Relaxed structures from a DFT study of a Si dangling bond (backed by three Si, a centre of the Pb family) near the interface of SiO2 on Si(110)

They can include metastable forms and reference structures, such as a clean host or a free molecule. Learned potentials proposed many of the starting structures, and made any amorphous part.

A reaction's end (FH5O73Si152), relaxed in r2SCAN:
231
Lattice="10.8886 0 0 0 11.5491 0 -0.1241 0.8352 31.0585" pbc="T T T"
Si 1.526 4.098 0.531
Si 1.505 0.317 0.608
Si 7.93 2.159 0.624
Si 7.964 6.083 0.638
Si 2.87 6.047 0.678
Si 1.44 7.899 0.669
Si 2.728 9.869 0.7
Si 6.632 0.209 0.831
Si 2.91 2.201 0.763
Si 6.676 4.134 0.844
Si 8.075 9.927 0.803
Si 6.692 8.037 0.857
Si 9.507 2.2 2.429
Si 0.033 4.115 2.43
Si 9.524 6.04 2.447
Si 0.017 0.298 2.488
Si -0.001 7.958 2.549
Si 9.547 9.909 2.617
Si 4.074 6.042 2.696
Si 3.996 9.884 2.689
Si 5.349 0.249 2.76
Si 4.055 2.207 2.785
Si 5.403 4.12 2.778
Si 5.386 7.994 2.773
Si 8.188 2.195 4.445
Si 1.297 0.281 4.502
Si 1.29 4.126 4.47
Si 8.191 6.042 4.454
Si 1.301 7.964 4.529
Si 6.82 0.27 4.572
Si 2.639 2.205 4.614
Si 6.838 4.12 4.593
Si 2.657 6.043 4.555
Si 6.832 7.97 4.596
Si 2.639 9.897 4.576
Si 8.184 9.899 4.552
Si 9.501 2.195 6.414
Si 10.851 4.125 6.421
Si 9.498 6.05 6.424
Si 5.427 0.276 6.475
Si 10.857 0.274 6.451
Si 4.06 2.202 6.489
Si 5.435 4.122 6.485
Si 4.06 6.042 6.457
Si 5.427 7.969 6.488
Si 10.857 7.968 6.468
Si 4.058 9.898 6.466
Si 9.508 9.896 6.487
Si 8.137 2.197 8.349
Si 1.346 0.272 8.373
Si 6.775 0.273 8.399
Si 2.703 2.2 8.403
Si 1.338 4.123 8.351
Si 6.778 4.122 8.407
Si 2.707 6.045 8.383
Si 8.133 6.051 8.356
Si 1.347 7.969 8.386
Si 6.771 7.972 8.418
Si 2.708 9.896 8.401
Si 8.134 9.896 8.398
Si 4.056 2.197 10.325
Si 9.505 2.195 10.271
Si -0.028 4.126 10.275
Si 5.418 4.123 10.327
Si 4.059 6.048 10.313
Si 9.502 6.053 10.276
Si -0.015 7.971 10.314
Si 5.42 7.974 10.349
Si 4.057 9.895 10.338
Si 9.51 9.893 10.308
Si -0.022 11.819 10.299
Si 5.416 11.82 10.321
Si 2.678 2.196 12.231
Si 8.143 2.193 12.197
Si 1.328 4.13 12.206
Si 6.789 4.125 12.238
Si 2.697 6.051 12.23
Si 8.147 6.054 12.205
Si 8.159 9.893 12.236
Si 1.328 11.813 12.237
Si 6.79 11.809 12.23
Si 1.334 7.975 12.258
Si 6.785 7.982 12.276
Si 2.697 9.898 12.269
Si 4.074 2.182 14.119
Si 9.52 2.19 14.101
Si -0.026 4.122 14.131
Si 4.081 6.067 14.136
Si 9.5 6.059 14.126
Si 5.418 11.818 14.143
Si 5.412 4.113 14.151
Si -0.02 7.975 14.196
Si 5.416 7.992 14.21
Si 4.036 9.901 14.222
Si 9.497 9.889 14.176
Si -0.023 11.813 14.17
Si 8.208 2.198 16.033
Si 1.458 4.103 15.964
Si 2.716 6.062 16.034
Si 8.072 6.053 15.992
Si 2.773 2.161 16.061
Si 6.784 4.092 16.057
Si 8.075 9.902 16.06
Si 1.323 11.845 16.115
Si 6.78 11.854 16.054
Si 1.302 7.965 16.163
Si 6.699 7.986 16.196
Si 2.672 9.896 16.18
Si 9.501 5.94 17.812
Si 9.629 2.327 17.936
Si 0.167 4.19 17.863
Si 4.141 2.178 17.995
Si 5.461 4.119 18.02
Si 4.022 5.982 17.978
Si 10.686 7.96 18.016
Si 9.417 9.956 17.962
Si -0.054 11.819 18.05
Si 5.464 11.784 18.007
Si 5.279 7.934 18.166
Si 3.987 9.97 18.171
O 8.582 2.763 19.14
O 8.591 5.519 19.132
F 3.163 2.189 19.288
O 0.974 4.345 19.306
O 3.084 5.932 19.327
O 6.442 11.699 19.33
O 6.37 4.143 19.406
O 8.54 10.075 19.361
O 0.839 11.593 19.414
O 6.09 7.661 19.596
O 3.124 10.29 19.551
Si 7.957 4.145 19.719
Si 1.892 5.321 20.223
Si 0.283 7.922 20.307
Si 7.439 10.837 20.262
Si 1.763 10.664 20.368
O 1.031 6.562 20.803
O 1.065 9.264 20.773
H 9.841 7.947 20.944
Si 6.104 8.178 21.124
O 6.658 9.698 21.107
O 8.3 4.131 21.273
O 8.097 11.88 21.305
O 2.487 4.502 21.468
O 1.957 11.465 21.746
O 4.62 8.216 21.787
O 6.976 7.198 22.096
O 3.118 2.095 22.405
O 4.955 3.988 22.358
Si 3.36 3.687 22.527
Si 8.739 4.605 22.733
Si 7.708 0.836 22.793
O 6.618 2.021 22.779
O 9.193 6.168 22.805
Si 2.092 0.978 22.955
O 9.979 3.726 23.249
Si 8.1 7.272 23.281
O 0.718 1.694 23.429
Si 6.089 3.42 23.381
Si 4.439 8.335 23.394
O 8.41 8.867 23.445
O 9.039 1.282 23.564
O 7.376 4.381 23.602
O 7.019 11.172 23.576
O 3.188 9.267 23.766
Si 10.221 2.293 23.969
O 4.128 6.858 24.005
O 5.811 8.932 24.031
O 2.942 4.067 24.057
Si 7.223 9.715 24.197
O 2.679 11.766 24.263
H 0.352 9.202 24.617
O 0.772 10.065 24.623
O 5.348 3.272 24.825
O 7.827 6.849 24.843
Si 2.371 10.253 24.76
Si 3.901 3.799 25.344
Si 3.618 6.693 25.538
O 10.134 2.534 25.578
O 2.013 6.957 25.632
O 7.59 9.919 25.758
O 10.295 7.16 25.91
O 9.081 4.884 26.128
O 4.011 5.23 26.107
Si 8.816 6.479 26.076
H 6.692 0.712 26.287
O 3.262 2.679 26.302
O 2.853 10.008 26.294
O 4.377 7.843 26.371
Si 9.468 3.437 26.743
Si 0.814 7.026 26.711
Si 6.771 10.888 26.785
O 5.3 10.285 26.964
Si 4.07 9.274 27.066
O 8.128 2.798 27.404
O 8.143 7.041 27.43
O 1.373 1.295 27.572
Si 2.65 2.267 27.726
O 0.885 5.737 27.655
O 1.022 8.286 27.688
O 10.476 3.575 28.008
O 7.478 10.858 28.239
O 9.864 12.016 28.346
O 2.179 3.613 28.504
O 9.691 9.413 28.496
O 3.74 1.469 28.623
Si 0.799 4.452 28.606
O 3.855 8.895 28.629
O 7.375 4.952 28.708
Si 0.542 12.112 28.746
O 5.926 2.835 28.849
Si 7.449 3.353 28.768
Si 7.418 6.55 28.781
O 5.909 7.142 28.861
Si 0.364 9.168 28.852
O 1.116 10.604 28.919
Si 8.935 10.794 28.884
Si 4.759 7.992 29.63
Si 4.805 2.047 29.691
O 8.3 2.909 30.088
O 8.296 6.982 30.088
O 0.673 1.325 30.173
O 0.564 4.87 30.151
O 0.479 8.498 30.316
O 3.764 6.991 30.429
O 5.531 0.883 30.547
O 8.86 10.875 30.492
O 5.514 8.994 30.647
H 3.545 10.704 30.616
O 4.01 3.027 30.703
H 5.591 5.03 30.773

A reaction's end (FH6O73Si152, net moment 1 μB), relaxed in HSE06:
232
Lattice="10.8886 0 0 0 11.5491 0 -0.1241 0.8352 31.0585" pbc="T T T"
Si 1.527 4.093 0.544
Si 1.511 0.314 0.639
Si 7.931 2.164 0.65
Si 2.87 6.046 0.691
Si 7.962 6.086 0.655
Si 1.442 7.899 0.691
Si 2.731 9.866 0.734
Si 2.912 2.2 0.786
Si 8.062 9.931 0.817
Si 6.626 0.218 0.851
Si 6.678 4.136 0.87
Si 6.686 8.036 0.874
Si 0.031 4.117 2.441
Si 0.015 0.298 2.508
Si 9.507 2.201 2.45
Si 9.523 6.041 2.461
Si -0.004 7.958 2.563
Si 9.544 9.909 2.624
Si 4.073 6.04 2.709
Si 3.998 9.884 2.716
Si 5.348 0.251 2.781
Si 4.06 2.21 2.802
Si 5.406 4.122 2.8
Si 5.383 7.993 2.79
Si 1.297 0.282 4.516
Si 8.188 2.196 4.461
Si 1.289 4.128 4.477
Si 8.192 6.042 4.465
Si 1.301 7.964 4.539
Si 6.824 0.27 4.586
Si 2.637 2.207 4.622
Si 6.842 4.122 4.611
Si 2.655 6.044 4.563
Si 6.833 7.97 4.607
Si 2.637 9.898 4.594
Si 8.185 9.899 4.559
Si 9.503 2.196 6.424
Si 10.851 4.126 6.426
Si 9.501 6.051 6.43
Si 5.426 0.276 6.482
Si 10.857 0.275 6.46
Si 4.061 2.203 6.491
Si 5.434 4.123 6.494
Si 4.061 6.043 6.461
Si 5.427 7.97 6.494
Si 10.858 7.968 6.475
Si 4.059 9.898 6.477
Si 9.51 9.896 6.49
Si 1.34 4.124 8.35
Si 1.347 0.273 8.379
Si 6.777 0.274 8.402
Si 2.703 2.201 8.399
Si 8.137 2.198 8.353
Si 6.781 4.123 8.411
Si 2.707 6.045 8.384
Si 8.133 6.052 8.356
Si 1.349 7.97 8.388
Si 6.772 7.973 8.42
Si 2.709 9.897 8.406
Si 8.134 9.896 8.396
Si 4.059 2.199 10.315
Si 9.505 2.195 10.271
Si -0.03 4.126 10.268
Si 5.42 4.123 10.327
Si 4.064 6.048 10.309
Si 9.504 6.054 10.271
Si -0.015 7.973 10.311
Si 5.421 7.975 10.348
Si 4.062 9.898 10.338
Si 9.511 9.894 10.302
Si -0.021 11.819 10.301
Si 5.419 11.823 10.321
Si 2.68 2.197 12.211
Si 8.143 2.194 12.195
Si 1.331 4.129 12.191
Si 6.789 4.125 12.237
Si 2.697 6.049 12.218
Si 8.147 6.054 12.197
Si 1.345 7.977 12.245
Si 8.16 9.896 12.226
Si 1.331 11.814 12.235
Si 6.79 11.811 12.23
Si 6.789 7.983 12.27
Si 2.703 9.901 12.264
Si 4.065 2.184 14.101
Si 9.523 2.189 14.094
Si -0.025 4.123 14.112
Si 5.412 4.112 14.149
Si 4.08 6.065 14.121
Si 9.514 6.066 14.104
Si 5.415 11.824 14.14
Si -0.008 7.978 14.176
Si 5.413 7.987 14.197
Si 4.041 9.902 14.213
Si 9.507 9.885 14.154
Si -0.018 11.815 14.17
Si 1.47 4.107 15.933
Si 2.776 2.162 16.045
Si 8.209 2.193 16.022
Si 6.807 4.106 16.039
Si 2.713 6.074 16.017
Si 8.096 6.06 15.968
Si 8.058 9.882 16.009
Si 6.789 11.842 16.04
Si 1.329 11.847 16.116
Si 1.296 7.973 16.151
Si 6.693 7.972 16.179
Si 2.671 9.898 16.162
Si 0.162 4.194 17.814
Si 9.511 5.957 17.805
Si 4.221 2.192 17.873
Si 9.639 2.318 17.92
Si 9.373 9.954 17.912
Si 5.475 4.132 17.984
Si 4.024 5.989 17.956
Si 10.681 7.986 18.009
Si 5.465 11.784 17.982
Si 10.814 11.78 18.031
Si 5.27 7.946 18.157
Si 3.974 9.988 18.153
O 8.609 2.771 19.126
O 8.597 5.518 19.109
O 1.029 4.276 19.275
O 3.072 5.941 19.301
O 8.507 10.093 19.314
O 6.413 11.707 19.322
O 6.381 4.136 19.366
O 0.693 11.379 19.42
O 3.108 10.33 19.521
H 1.659 2.88 19.577
O 6.067 7.668 19.59
F 2.117 2.054 19.683
Si 7.962 4.145 19.692
Si 1.902 5.324 20.205
Si 7.42 10.844 20.237
Si 0.292 7.919 20.301
Si 1.747 10.614 20.371
O 0.965 6.503 20.753
O 1.181 9.165 20.817
H 9.86 7.988 20.952
Si 6.102 8.183 21.117
O 6.659 9.698 21.085
O 8.293 4.137 21.246
O 8.079 11.88 21.286
O 2.486 4.487 21.44
O 1.908 11.454 21.73
O 4.625 8.221 21.792
O 6.976 7.208 22.089
O 4.933 3.959 22.339
O 3.086 2.082 22.412
Si 3.343 3.667 22.519
Si 8.714 4.6 22.712
Si 7.692 0.823 22.777
O 6.605 2.007 22.777
O 9.175 6.158 22.794
Si 2.052 0.963 22.939
O 9.942 3.712 23.237
Si 8.093 7.267 23.28
O 0.684 1.688 23.416
Si 6.069 3.405 23.364
Si 4.444 8.338 23.398
O 8.412 8.858 23.445
O 9.018 1.266 23.557
O 7.345 4.38 23.569
O 7.008 11.155 23.553
O 3.21 9.284 23.769
Si 10.19 2.285 23.963
O 2.93 4.068 24.041
O 4.108 6.869 24.005
O 5.823 8.914 24.035
Si 7.226 9.71 24.19
O 2.639 11.76 24.25
H 0.384 9.151 24.636
O 0.781 10.021 24.639
O 5.33 3.268 24.808
O 7.838 6.843 24.843
Si 2.374 10.248 24.764
Si 3.887 3.798 25.33
Si 3.605 6.695 25.538
O 10.104 2.534 25.569
O 2.003 6.955 25.65
O 7.599 9.933 25.743
O 10.292 7.148 25.935
O 9.066 4.88 26.137
O 4.002 5.228 26.087
Si 8.811 6.474 26.087
H 6.676 0.712 26.278
O 3.249 2.684 26.292
O 2.877 10.015 26.291
O 4.369 7.836 26.374
Si 9.465 3.438 26.748
Si 0.81 7.03 26.734
Si 6.78 10.891 26.776
O 5.322 10.265 26.968
Si 4.083 9.269 27.068
O 8.139 2.802 27.436
O 8.132 7.034 27.439
O 1.39 1.293 27.602
Si 2.66 2.276 27.727
O 0.891 5.755 27.691
O 1.015 8.296 27.7
O 10.493 3.584 27.992
O 7.503 10.873 28.219
O 9.885 12.018 28.377
O 2.187 3.622 28.496
O 9.698 9.422 28.526
O 3.766 1.496 28.616
Si 0.808 4.453 28.613
O 3.871 8.892 28.63
O 7.386 4.955 28.733
Si 7.463 3.36 28.799
Si 7.417 6.551 28.798
Si 0.56 12.11 28.774
O 5.942 2.848 28.886
O 5.908 7.134 28.879
Si 0.37 9.174 28.873
O 1.128 10.602 28.941
Si 8.941 10.803 28.896
Si 4.761 7.989 29.641
Si 4.81 2.062 29.708
O 8.31 2.924 30.121
O 8.288 6.985 30.106
O 0.693 1.314 30.201
O 0.575 4.849 30.163
O 0.491 8.505 30.334
O 3.757 6.999 30.441
O 8.828 10.882 30.498
O 5.524 0.899 30.57
O 3.997 3.029 30.715
O 5.515 8.984 30.662
H 3.549 10.703 30.652
H 5.59 5.027 30.801

A reaction's end (FH6O73Si152, net moment 1 μB), relaxed in HSE06:
232
Lattice="10.8886 0 0 0 11.5491 0 -0.1241 0.8352 31.0585" pbc="T T T"
Si 1.527 4.094 0.546
Si 1.509 0.315 0.638
Si 7.927 2.166 0.653
Si 2.868 6.048 0.691
Si 7.959 6.087 0.655
Si 1.44 7.9 0.69
Si 2.728 9.868 0.733
Si 2.91 2.201 0.79
Si 8.059 9.934 0.816
Si 6.623 0.219 0.854
Si 6.674 4.139 0.87
Si 6.683 8.038 0.872
Si 0.029 4.12 2.44
Si 0.012 0.301 2.506
Si 9.505 2.204 2.451
Si 9.52 6.043 2.461
Si -0.007 7.961 2.562
Si 9.541 9.912 2.624
Si 4.071 6.044 2.71
Si 3.995 9.886 2.715
Si 5.344 0.253 2.783
Si 4.057 2.212 2.808
Si 5.401 4.125 2.8
Si 5.381 7.996 2.789
Si 1.294 0.286 4.513
Si 8.184 2.2 4.459
Si 1.286 4.131 4.476
Si 8.189 6.046 4.464
Si 1.296 7.968 4.538
Si 6.82 0.274 4.587
Si 2.634 2.211 4.629
Si 6.838 4.126 4.61
Si 2.651 6.048 4.563
Si 6.831 7.974 4.605
Si 2.633 9.901 4.593
Si 8.182 9.903 4.56
Si 9.499 2.2 6.42
Si 10.848 4.13 6.421
Si 9.496 6.054 6.429
Si 5.422 0.281 6.482
Si 10.853 0.28 6.455
Si 4.057 2.208 6.501
Si 5.429 4.128 6.494
Si 4.057 6.048 6.46
Si 5.424 7.974 6.492
Si 10.852 7.973 6.474
Si 4.056 9.902 6.475
Si 9.506 9.902 6.492
Si 8.133 2.204 8.348
Si 1.337 4.129 8.343
Si 1.344 0.279 8.371
Si 6.771 0.28 8.402
Si 2.699 2.206 8.414
Si 6.775 4.128 8.41
Si 2.702 6.052 8.382
Si 8.129 6.056 8.355
Si 1.344 7.976 8.386
Si 6.77 7.979 8.417
Si 2.704 9.902 8.403
Si 8.13 9.903 8.399
Si -0.024 0.278 10.289
Si 5.412 0.28 10.321
Si 4.052 2.205 10.34
Si 9.502 2.202 10.264
Si -0.031 4.133 10.259
Si 5.413 4.129 10.325
Si 4.059 6.056 10.305
Si 9.499 6.059 10.269
Si -0.021 7.98 10.309
Si 5.416 7.981 10.341
Si 4.057 9.903 10.333
Si 9.505 9.903 10.307
Si 8.137 2.2 12.186
Si 1.33 4.141 12.178
Si 6.782 4.129 12.231
Si 2.699 6.059 12.218
Si 8.138 6.062 12.191
Si 1.339 7.983 12.241
Si 8.15 9.903 12.23
Si 1.331 11.817 12.217
Si 6.777 11.823 12.23
Si 2.671 2.205 12.251
Si 6.783 7.991 12.261
Si 2.7 9.905 12.259
Si 9.528 2.195 14.074
Si -0.038 4.139 14.079
Si 5.406 4.123 14.146
Si 4.088 6.082 14.119
Si 9.499 6.077 14.1
Si -0.027 11.81 14.132
Si 5.407 11.832 14.147
Si 4.06 2.199 14.153
Si -0.011 7.981 14.173
Si 5.423 8.004 14.196
Si 4.039 9.908 14.209
Si 9.499 9.886 14.158
Si 1.443 4.148 15.894
Si 8.223 2.202 16.004
Si 6.816 4.104 16.018
Si 2.727 6.077 16.012
Si 8.085 6.069 15.97
Si 8.088 9.899 16.047
Si 6.807 11.852 16.024
Si 1.308 7.969 16.14
Si 1.303 11.811 16.07
Si 2.691 2.167 16.222
Si 6.703 7.992 16.183
Si 2.676 9.893 16.158
H 2.012 2.298 17.667
Si 0.183 4.21 17.81
Si 9.516 5.952 17.785
Si 9.656 2.34 17.893
Si 4.267 2.17 18.029
Si 5.517 4.14 17.975
Si 4.042 5.973 17.952
Si 10.695 7.966 17.985
Si 9.426 9.957 17.955
Si 5.514 11.75 17.976
Si -0.05 11.818 18.013
Si 3.991 9.977 18.147
Si 5.278 7.936 18.154
O 8.623 2.786 19.101
O 8.625 5.539 19.116
O 0.999 4.362 19.246
O 3.138 5.887 19.316
O 6.481 11.641 19.298
F 3.482 2.189 19.442
O 6.414 4.174 19.363
O 8.578 10.052 19.37
O 0.862 11.607 19.364
O 3.141 10.317 19.527
O 6.074 7.668 19.588
Si 7.996 4.161 19.689
Si 1.915 5.312 20.19
Si 0.308 7.922 20.27
Si 1.77 10.679 20.332
Si 7.466 10.808 20.259
O 1.083 9.271 20.715
O 1.077 6.572 20.75
H 9.882 7.931 20.933
Si 6.11 8.166 21.12
O 6.685 9.675 21.103
O 8.329 4.127 21.242
O 8.095 11.868 21.3
O 2.462 4.488 21.452
O 1.925 11.467 21.721
O 4.631 8.213 21.789
O 6.977 7.186 22.093
O 4.928 3.955 22.333
O 3.071 2.086 22.405
Si 3.333 3.671 22.511
Si 8.725 4.592 22.714
Si 7.692 0.819 22.785
O 6.602 2 22.767
O 9.183 6.151 22.801
Si 2.053 0.964 22.944
O 9.947 3.707 23.255
Si 8.094 7.254 23.284
O 0.678 1.669 23.428
Si 6.066 3.401 23.354
Si 4.445 8.329 23.394
O 8.409 8.847 23.447
O 9.009 1.266 23.575
O 7.346 4.373 23.553
O 7.005 11.149 23.557
O 3.208 9.276 23.759
Si 10.19 2.278 23.976
O 2.933 4.062 24.042
O 4.107 6.862 24.004
O 5.821 8.906 24.035
Si 7.224 9.701 24.19
O 2.647 11.753 24.247
H 0.386 9.148 24.62
O 0.785 10.017 24.628
O 5.335 3.263 24.802
O 7.836 6.832 24.846
Si 2.378 10.241 24.756
Si 3.892 3.792 25.326
Si 3.607 6.688 25.537
O 10.108 2.524 25.582
O 2.006 6.95 25.653
O 7.597 9.924 25.744
O 10.292 7.142 25.934
O 9.067 4.874 26.142
O 4.006 5.221 26.086
Si 8.812 6.467 26.09
H 6.675 0.706 26.272
O 3.257 2.679 26.293
O 2.877 10.005 26.284
O 4.373 7.829 26.374
Si 0.81 7.027 26.734
Si 9.465 3.433 26.756
Si 6.778 10.886 26.774
O 5.32 10.262 26.97
Si 4.083 9.262 27.064
O 8.137 2.799 27.442
O 8.134 7.03 27.441
O 1.391 1.292 27.601
Si 2.662 2.275 27.726
O 0.888 5.754 27.694
O 1.011 8.295 27.699
O 10.491 3.581 28.001
O 7.502 10.874 28.217
O 9.885 12.019 28.377
O 2.188 3.622 28.494
O 9.696 9.423 28.528
O 3.764 1.495 28.621
Si 0.809 4.452 28.615
O 3.868 8.887 28.627
O 7.385 4.954 28.737
Si 7.46 3.359 28.803
Si 7.417 6.55 28.799
Si 0.561 12.11 28.772
O 5.94 2.849 28.891
O 5.908 7.133 28.881
Si 0.369 9.173 28.871
O 1.128 10.602 28.94
Si 8.94 10.804 28.896
Si 4.759 7.988 29.64
Si 4.807 2.062 29.712
O 8.307 2.923 30.125
O 8.288 6.986 30.107
O 0.694 1.315 30.2
O 0.577 4.848 30.165
O 0.49 8.505 30.334
O 3.757 6.999 30.443
O 8.824 10.886 30.498
O 5.521 0.899 30.574
O 3.996 3.03 30.721
O 5.512 8.985 30.66
H 3.547 10.703 30.652
H 5.586 5.03 30.802

A reaction's end (FH5O73Si152), relaxed in HSE06:
231
Lattice="10.8886 0 0 0 11.5491 0 -0.1241 0.8352 31.0585" pbc="T T T"
Si 1.528 4.093 0.547
Si 1.512 0.314 0.64
Si 7.93 2.164 0.653
Si 2.869 6.047 0.692
Si 7.961 6.085 0.656
Si 1.442 7.899 0.691
Si 2.731 9.867 0.735
Si 2.912 2.2 0.789
Si 8.062 9.931 0.818
Si 6.626 0.218 0.855
Si 6.677 4.137 0.871
Si 6.686 8.036 0.874
Si 0.031 4.117 2.443
Si 0.015 0.298 2.508
Si 9.508 2.201 2.452
Si 9.522 6.041 2.462
Si -0.005 7.959 2.563
Si 9.544 9.909 2.626
Si 4.073 6.041 2.711
Si 3.998 9.884 2.717
Si 5.347 0.251 2.784
Si 4.06 2.21 2.806
Si 5.405 4.123 2.801
Si 5.383 7.994 2.791
Si 1.296 0.282 4.516
Si 8.188 2.196 4.461
Si 1.289 4.128 4.48
Si 8.192 6.042 4.465
Si 1.3 7.965 4.539
Si 6.824 0.271 4.587
Si 2.636 2.207 4.626
Si 6.841 4.122 4.611
Si 2.655 6.044 4.565
Si 6.833 7.97 4.607
Si 2.636 9.897 4.595
Si 8.185 9.899 4.561
Si 9.503 2.196 6.424
Si 10.851 4.127 6.428
Si 9.5 6.051 6.431
Si 5.426 0.277 6.482
Si 10.856 0.275 6.459
Si 4.061 2.203 6.495
Si 5.434 4.123 6.494
Si 4.061 6.043 6.462
Si 5.427 7.97 6.495
Si 10.857 7.968 6.476
Si 4.06 9.898 6.477
Si 9.51 9.897 6.493
Si 1.348 0.273 8.376
Si 6.776 0.274 8.402
Si 2.703 2.201 8.405
Si 8.136 2.199 8.352
Si 1.34 4.124 8.352
Si 6.779 4.124 8.41
Si 2.707 6.046 8.385
Si 8.133 6.052 8.357
Si 1.349 7.97 8.388
Si 6.772 7.973 8.421
Si 2.709 9.897 8.406
Si 8.133 9.896 8.399
Si 4.058 2.198 10.323
Si 9.507 2.196 10.268
Si -0.027 4.127 10.272
Si 5.418 4.124 10.325
Si 4.061 6.049 10.311
Si 9.505 6.054 10.271
Si -0.015 7.973 10.31
Si 5.421 7.974 10.348
Si 4.06 9.896 10.338
Si 9.511 9.893 10.305
Si -0.022 11.819 10.296
Si 5.417 11.821 10.32
Si 2.677 2.197 12.222
Si 8.143 2.194 12.189
Si 1.33 4.132 12.198
Si 6.792 4.126 12.229
Si 2.697 6.053 12.223
Si 8.149 6.055 12.196
Si 1.337 7.976 12.249
Si 8.161 9.894 12.229
Si 1.33 11.813 12.228
Si 6.793 11.809 12.223
Si 6.788 7.983 12.271
Si 2.699 9.898 12.263
Si 4.077 2.182 14.103
Si 9.524 2.191 14.086
Si -0.025 4.123 14.119
Si 5.411 4.115 14.135
Si 4.083 6.07 14.124
Si 9.503 6.061 14.111
Si 5.419 11.818 14.131
Si -0.017 7.976 14.183
Si 5.418 7.994 14.201
Si 4.038 9.901 14.212
Si 9.499 9.888 14.165
Si -0.022 11.813 14.156
Si 1.465 4.104 15.945
Si 2.776 2.161 16.039
Si 8.212 2.198 16.013
Si 6.793 4.093 16.028
Si 2.718 6.065 16.02
Si 8.071 6.057 15.97
Si 8.074 9.901 16.044
Si 6.785 11.855 16.036
Si 1.301 7.966 16.148
Si 1.328 11.845 16.093
Si 6.697 7.987 16.188
Si 2.67 9.896 16.162
Si 0.173 4.195 17.84
Si 9.503 5.94 17.784
Si 9.638 2.331 17.909
Si 9.417 9.965 17.943
Si 4.156 2.178 17.964
Si 5.476 4.116 17.986
Si 4.03 5.973 17.96
Si 10.678 7.963 17.993
Si -0.049 11.823 18.023
Si 5.468 11.778 17.985
Si 5.272 7.934 18.159
Si 3.981 9.973 18.153
O 8.602 2.763 19.119
O 8.596 5.513 19.1
F 3.186 2.199 19.257
O 0.97 4.353 19.283
O 3.104 5.893 19.311
O 8.549 10.097 19.343
O 6.436 11.687 19.311
O 6.385 4.132 19.366
O 0.84 11.602 19.387
O 3.121 10.305 19.529
O 6.07 7.667 19.592
Si 7.967 4.141 19.69
Si 1.897 5.316 20.203
Si 7.439 10.839 20.246
Si 0.289 7.923 20.279
Si 1.758 10.673 20.343
O 1.065 9.27 20.731
O 1.055 6.574 20.764
H 9.857 7.937 20.932
Si 6.107 8.18 21.119
O 6.672 9.692 21.086
O 8.302 4.134 21.243
O 8.08 11.886 21.294
O 2.466 4.503 21.462
O 1.928 11.463 21.73
O 4.63 8.226 21.792
O 6.977 7.203 22.092
O 4.926 3.961 22.342
O 3.069 2.092 22.389
Si 3.332 3.677 22.517
Si 8.716 4.597 22.711
Si 7.688 0.825 22.785
O 6.599 2.007 22.779
O 9.177 6.155 22.796
Si 2.055 0.971 22.942
O 9.941 3.709 23.243
Si 8.094 7.263 23.282
O 0.681 1.678 23.425
Si 6.065 3.408 23.363
Si 4.445 8.339 23.397
O 8.412 8.855 23.447
O 9.011 1.267 23.568
O 7.343 4.38 23.562
O 7.005 11.153 23.555
O 3.211 9.287 23.766
Si 10.189 2.283 23.969
O 2.929 4.056 24.049
O 4.105 6.87 24.004
O 5.823 8.912 24.038
Si 7.227 9.707 24.192
O 2.655 11.769 24.248
H 0.388 9.169 24.619
O 0.788 10.038 24.633
O 5.334 3.27 24.811
O 7.838 6.84 24.845
Si 2.383 10.257 24.761
Si 3.89 3.796 25.333
Si 3.604 6.695 25.537
O 10.106 2.531 25.575
O 2.002 6.954 25.651
O 7.601 9.932 25.744
O 10.291 7.146 25.938
O 9.065 4.878 26.14
O 4.002 5.228 26.087
Si 8.81 6.471 26.089
H 6.676 0.711 26.277
O 3.258 2.683 26.301
O 2.88 10.019 26.289
O 4.367 7.836 26.374
Si 0.81 7.03 26.735
Si 9.465 3.437 26.752
Si 6.781 10.89 26.777
O 5.324 10.264 26.971
Si 4.083 9.269 27.067
O 8.139 2.801 27.44
O 8.131 7.032 27.44
O 1.391 1.294 27.604
Si 2.662 2.277 27.733
O 0.893 5.757 27.695
O 1.014 8.298 27.699
O 10.492 3.586 27.996
O 7.504 10.875 28.22
O 9.886 12.019 28.379
O 2.188 3.623 28.5
O 9.699 9.423 28.528
O 3.763 1.494 28.625
Si 0.809 4.455 28.616
O 3.87 8.892 28.63
O 7.384 4.954 28.736
Si 7.462 3.359 28.802
Si 7.416 6.55 28.799
Si 0.561 12.111 28.775
O 5.942 2.846 28.889
O 5.907 7.133 28.881
Si 0.371 9.174 28.873
O 1.129 10.603 28.943
Si 8.942 10.804 28.898
Si 4.76 7.989 29.642
Si 4.81 2.061 29.713
O 8.309 2.924 30.124
O 8.287 6.985 30.107
O 0.694 1.315 30.203
O 0.575 4.849 30.166
O 0.492 8.505 30.334
O 3.757 7 30.443
O 8.828 10.883 30.5
O 5.524 0.898 30.575
O 4 3.03 30.721
O 5.514 8.984 30.662
H 3.549 10.702 30.653
H 5.589 5.027 30.802
